Relaxed structures: In0.125Ga0.875As0.4375Sb0.5625/AlAs on In0.25Al0.75As(001)

Each layer is strained to the substrate's lattice, and an alloy is one quasirandom cell.

A superlattice of the two layers (Al24As35Ga20In4Sb13), relaxed in r2SCAN:
96
Lattice="8.1614 0 0 0 8.1614 0 0 0 35.0895" pbc="T T T"
Ga 4.094 4.041 0.733
Ga 8.127 4.07 0.743
In 0.069 0.013 0.809
Ga 4.032 0.049 0.787
As 2.153 0.128 2.333
Sb 2.036 3.984 2.294
Sb 6.031 0.008 2.438
Sb 6.102 4.061 2.398
Ga 2.064 1.964 3.949
In 2.129 6.222 3.866
Ga 6.117 2.026 4.043
Ga 6.016 6.12 3.989
As 0.026 1.967 5.407
As 4.069 2.008 5.413
As 4.131 6.166 5.506
Sb 8.101 6.151 5.521
Ga 4.082 4.066 6.751
Ga 4.09 0.032 6.932
Ga 0.007 3.928 6.864
Ga 8.153 0.112 7.041
As 2.076 0.051 8.394
As 6.083 0.059 8.401
Sb 2.092 4.049 8.384
Sb 6.077 4.037 8.399
Ga 2.063 6.22 9.819
Ga 6.096 6.236 9.833
Ga 5.996 1.94 9.948
Ga 2.151 1.96 9.94
Sb 8.15 2.039 11.393
Sb 0.008 6.124 11.392
As 4.076 1.967 11.452
Sb 4.069 6.178 11.479
Ga 4.098 3.949 12.872
Ga 8.119 4.075 12.977
Ga 4.036 0.122 13.06
In 0.09 0.006 13.216
Sb 2.064 3.968 14.476
Sb 6.071 4.039 14.589
As 2.205 0.148 14.67
Sb 6.002 0.024 14.757
In 2.186 6.17 16.104
Ga 2.077 2.022 16.229
Ga 5.969 6.07 16.222
Ga 6.114 2.073 16.325
As 0.034 2.035 17.668
As 4.07 2.059 17.712
Sb 8.102 6.116 17.684
As 4.138 6.103 17.812
Al 4.098 0.025 19.122
Al 8.155 0.097 19.173
Al 0.016 3.973 19.171
Al 4.081 4.054 19.152
As 2.058 0.015 20.526
As 6.123 4.043 20.544
As 6.113 0.034 20.551
As 2.053 4.059 20.553
Al 2.058 2.031 21.948
Al 2.041 6.123 21.911
Al 6.128 6.117 21.902
Al 6.109 2.04 21.968
As 0.007 2.037 23.323
As 0.001 6.12 23.301
As 4.086 6.119 23.3
As 4.078 2.038 23.353
Al 0.003 4.082 24.701
Al 4.08 4.089 24.713
Al 4.081 8.148 24.712
Al 0.002 8.155 24.701
As 2.037 4.084 26.096
As 6.125 4.082 26.094
As 2.036 8.155 26.094
As 6.126 8.156 26.09
Al 2.035 2.037 27.481
Al 6.124 2.035 27.478
Al 2.034 6.121 27.484
Al 6.124 6.122 27.481
As 4.08 2.032 28.861
As 8.158 2.039 28.88
As 4.079 6.127 28.858
As 8.159 6.12 28.872
Al 4.083 4.083 30.23
Al 8.153 4.086 30.266
Al 4.073 8.158 30.261
Al 8.16 8.153 30.266
As 2.057 4.086 31.62
As 6.097 4.094 31.643
As 6.115 8.148 31.649
As 2.037 8.156 31.663
Al 6.106 2.041 33.006
Al 2.041 2.062 33.017
Al 2.057 6.099 33.04
Al 6.093 6.121 33.061
As 4.081 2.03 34.402
As 8.147 2.119 34.355
As 0.004 6.044 34.386
As 4.063 6.136 34.486
